Relaxed point defects in Bi2SO6 (C2/c)

Each is one defect in a periodic cell, named by the atoms that it adds and removes. Nearby atoms may have rearranged, and its site needn't be the most stable one. Unless it was free, the lattice is the bulk crystal's, which may come from another functional.

Cr in place of one Bi atom (Bi19CrO60S10, charge +2, atomic moments summing to 0.9 μB), loosely relaxed in r2SCAN:
90
Lattice="-7.1134 6.3441 -0.0116 -4.7527 -6.3441 -7.8548 -2.3607 -8.4588 7.8432" pbc="T T T"
O -5.131 -5.28 -7.097
O -8.803 -2.159 -6.933
O -6.543 -3.566 -6.189
S -5.337 -4.413 -5.938
O -9.332 0.156 -5.752
O -11.264 -1.574 -5.585
O -9.134 -4.21 -4.913
O -5.666 -9.578 -4.724
O -5.617 -5.247 -4.737
Bi -8.113 -6.393 -4.635
Bi -8.157 -2.273 -4.572
Bi -10.878 -4.25 -3.268
Bi -3.757 -2.087 -3.317
Bi -3.948 -6.191 -3.196
O -6.485 -3.162 -3.242
O -6.17 -7.343 -3.106
O -9.844 -6.417 -3.082
O -6.241 1.107 -3.141
O -2.779 -4.3 -2.964
O -9.748 -2.316 -2.983
O -7.788 -8.902 -2.261
O -7.757 -4.953 -2.278
O -7.777 -0.562 -2.339
S -6.63 -4.043 -2.051
S -6.579 -12.463 -2
S -6.546 0.203 -2.025
S -6.525 -8.21 -1.946
O -7.659 4.024 -1.91
O -5.353 -4.768 -1.849
O -5.404 -9.134 -1.689
O -5.388 -0.672 -1.747
O -12.38 -6.624 -1.644
O -3.417 -6.49 -1.017
O -10.273 -4.235 -1.014
O -3.219 -2.218 -1.025
O -7.066 -11.572 -0.898
O -6.864 -3.208 -0.87
O -6.716 -7.341 -0.766
O -6.806 1.017 -0.808
Bi -9.226 -10.774 -0.699
Bi -2.207 -4.178 -0.695
Bi -9.308 -2.066 -0.739
Bi -9.299 -6.214 -0.591
Bi -2.101 -0.053 -0.634
O -10.743 -8.557 -0.534
Bi -4.922 -10.48 0.645
Cr -11.847 -9.039 0.612
Bi -4.899 -2.181 0.564
Bi -5.029 1.936 0.608
Bi -4.966 -6.4 0.7
O -7.481 -9.487 0.767
O -7.605 -5.279 0.775
O -7.302 -1.138 0.804
O -7.414 3.101 0.787
O -3.848 -4.188 0.877
O -3.861 0 0.878
O -3.93 -8.386 0.998
O -10.7 -5.825 1.017
O -8.842 -3.403 1.64
O -1.774 -1.552 1.638
O -8.902 -7.778 1.679
O -8.873 0.42 1.719
S -7.595 -0.265 1.943
S -7.738 -8.649 1.95
S -7.824 -4.405 1.962
S -7.698 3.97 1.959
O -6.504 -12.053 2.178
O -6.469 0.665 2.17
O -6.523 -7.849 2.251
O -6.527 -3.825 2.345
O -4.501 -1.994 2.858
O -4.332 -6.337 2.993
O -11.486 -4.144 2.997
O -8.023 -9.515 3.111
Bi -10.439 -6.302 3.086
O -8.306 -5.242 3.093
O -7.715 -1.1 3.183
Bi -3.332 -4.315 3.255
Bi -10.445 -2.126 3.288
Bi -6.037 -2.034 4.449
Bi -6.055 -6.41 4.57
O -1.685 -5.29 4.631
O -5.068 -8.531 4.847
O -4.901 -4.465 4.944
O -8.346 -3.074 4.925
O -2.842 -7.155 5.609
S -8.648 -3.941 6.066
O -7.642 -4.997 6.211
O -5.463 -6.498 6.852
O -8.589 -3.094 7.338
